Relaxed surfaces of Nb3Te4 (P63/m)

Miller indices refer to the conventional cell with roughly a = 10.8 Å, c = 3.7 Å. A slab's termination, or an adsorbate's site, needn't be the most stable one. Unless it was free, the lattice is the bulk crystal's, which may come from another functional.

A (10-10) slab (6 Nb and 8 Te atoms), relaxed in RPBE with the first 5 atoms held:
14
Lattice="3.6673 0 0 0 10.9336 0 0 0 22.6144" pbc="T T F"
Te 2.75 7.692 10.948
Te 0.917 0 11.508
Te 0.917 4.331 11.577
Nb 2.75 2.237 12.022
Nb 0.917 7.03 12.984
Nb 0.917 0.575 7.583
Te 0.917 8.813 7.555
Te 2.75 2.157 8.958
Nb 2.75 10.238 9.227
Nb 2.75 9.438 13.185
Nb 0.917 3.357 14.085
Te 2.75 1.289 14.7
Te 2.75 5.482 14.836
Te 0.917 8.725 15.189

A (10-10) slab (6 Nb and 8 Te atoms), relaxed in RPBE with the first 5 atoms held:
14
Lattice="3.6673 0 0 0 10.9336 0 0 0 22.6144" pbc="T T F"
Nb 0.917 0.575 6.333
Te 0.917 8.813 6.305
Te 2.75 2.157 7.708
Nb 2.75 10.238 7.977
Te 2.75 7.692 9.698
Te 0.917 4.408 10.105
Te 0.917 0.037 10.236
Nb 2.75 2.3 10.673
Nb 0.917 6.965 11.755
Nb 2.75 9.445 11.909
Nb 0.917 3.419 12.665
Te 2.75 1.375 13.363
Te 2.75 5.479 13.544
Te 0.917 8.735 13.912

A (10-10) slab with H added as an adsorbate (1 H, 12 Nb and 16 Te atoms), relaxed in RPBE with the first 18 atoms held:
29
Lattice="7.3346 0 0 0 10.9336 0 0 0 22.6144" pbc="T T F"
Te 0.917 8.725 6.175
Te 4.584 8.725 6.175
Te 2.75 5.482 6.529
Te 6.418 5.482 6.529
Te 2.75 1.289 6.664
Te 6.418 1.289 6.664
Nb 0.917 3.357 7.28
Nb 4.584 3.357 7.28
Nb 2.75 9.438 8.179
Nb 6.418 9.438 8.179
Nb 0.917 7.03 8.381
Nb 4.584 7.03 8.381
Nb 2.75 2.237 9.343
Nb 6.418 2.237 9.343
Te 0.917 4.331 9.787
Te 4.584 4.331 9.787
Te 0.917 0 9.856
Te 4.584 0 9.856
Te 2.75 7.701 10.397
Te 6.417 7.712 10.405
Nb 2.751 10.271 12.047
Nb 6.413 10.168 12.11
Te 2.75 2.229 12.281
Te 6.413 2 12.643
Te 0.925 8.835 13.753
Te 4.575 8.835 13.756
Nb 1.249 0.595 13.88
Nb 4.246 0.595 13.887
H 2.743 0.469 15.175

A (10-10) slab with H added as an adsorbate (1 H, 12 Nb and 16 Te atoms), relaxed in RPBE with the first 18 atoms held:
29
Lattice="7.3346 0 0 0 10.9336 0 0 0 22.6144" pbc="T T F"
Te 0.917 8.725 6.175
Te 4.584 8.725 6.175
Te 2.75 5.482 6.529
Te 6.418 5.482 6.529
Te 2.75 1.289 6.664
Te 6.418 1.289 6.664
Nb 0.917 3.357 7.28
Nb 4.584 3.357 7.28
Nb 2.75 9.438 8.179
Nb 6.418 9.438 8.179
Nb 0.917 7.03 8.381
Nb 4.584 7.03 8.381
Nb 2.75 2.237 9.343
Nb 6.418 2.237 9.343
Te 0.917 4.331 9.787
Te 4.584 4.331 9.787
Te 0.917 0 9.856
Te 4.584 0 9.856
Te 2.775 7.703 10.4
Te 6.394 7.702 10.4
Nb 2.975 10.208 12.121
Nb 6.196 10.209 12.12
Te 2.755 2.124 12.384
Te 6.405 2.127 12.377
Te 0.916 8.851 13.618
Nb 0.907 0.602 13.756
Nb 4.584 0.572 13.825
Te 4.585 8.815 13.993
H 0.883 0.805 15.562

A (10-10) slab with N added as an adsorbate (1 N, 12 Nb and 16 Te atoms), relaxed in RPBE with the first 18 atoms held:
29
Lattice="7.3346 0 0 0 10.9336 0 0 0 22.6144" pbc="T T F"
Te 0.917 8.725 6.175
Te 4.584 8.725 6.175
Te 2.75 5.482 6.529
Te 6.418 5.482 6.529
Te 2.75 1.289 6.664
Te 6.418 1.289 6.664
Nb 0.917 3.357 7.28
Nb 4.584 3.357 7.28
Nb 2.75 9.438 8.179
Nb 6.418 9.438 8.179
Nb 0.917 7.03 8.381
Nb 4.584 7.03 8.381
Nb 2.75 2.237 9.343
Nb 6.418 2.237 9.343
Te 0.917 4.331 9.787
Te 4.584 4.331 9.787
Te 0.917 0 9.856
Te 4.584 0 9.856
Te 2.751 7.706 10.402
Te 6.418 7.702 10.398
Nb 6.417 10.187 11.939
Nb 2.749 10.285 12.033
Te 2.748 2.231 12.26
Te 6.414 2.032 12.814
Te 0.901 8.874 13.697
Te 4.599 8.876 13.698
Nb 1.274 0.63 14.007
Nb 4.218 0.632 14.01
N 2.744 0.887 15.184

A (10-10) slab (12 Nb and 16 Te atoms), relaxed in RPBE with the first 18 atoms held:
28
Lattice="7.3346 0 0 0 10.9336 0 0 0 22.6144" pbc="T T F"
Te 0.917 8.725 6.175
Te 4.584 8.725 6.175
Te 2.75 5.482 6.529
Te 6.418 5.482 6.529
Te 2.75 1.289 6.664
Te 6.418 1.289 6.664
Nb 0.917 3.357 7.28
Nb 4.584 3.357 7.28
Nb 2.75 9.438 8.179
Nb 6.418 9.438 8.179
Nb 0.917 7.03 8.381
Nb 4.584 7.03 8.381
Nb 2.75 2.237 9.343
Nb 6.418 2.237 9.343
Te 0.917 4.331 9.787
Te 4.584 4.331 9.787
Te 0.917 0 9.856
Te 4.584 0 9.856
Te 2.751 7.713 10.403
Te 6.417 7.712 10.404
Nb 2.753 10.242 12.138
Nb 6.413 10.24 12.137
Te 2.751 2.159 12.405
Te 6.42 2.159 12.402
Nb 0.916 0.578 13.78
Nb 4.586 0.578 13.78
Te 0.915 8.814 13.803
Te 4.583 8.814 13.811
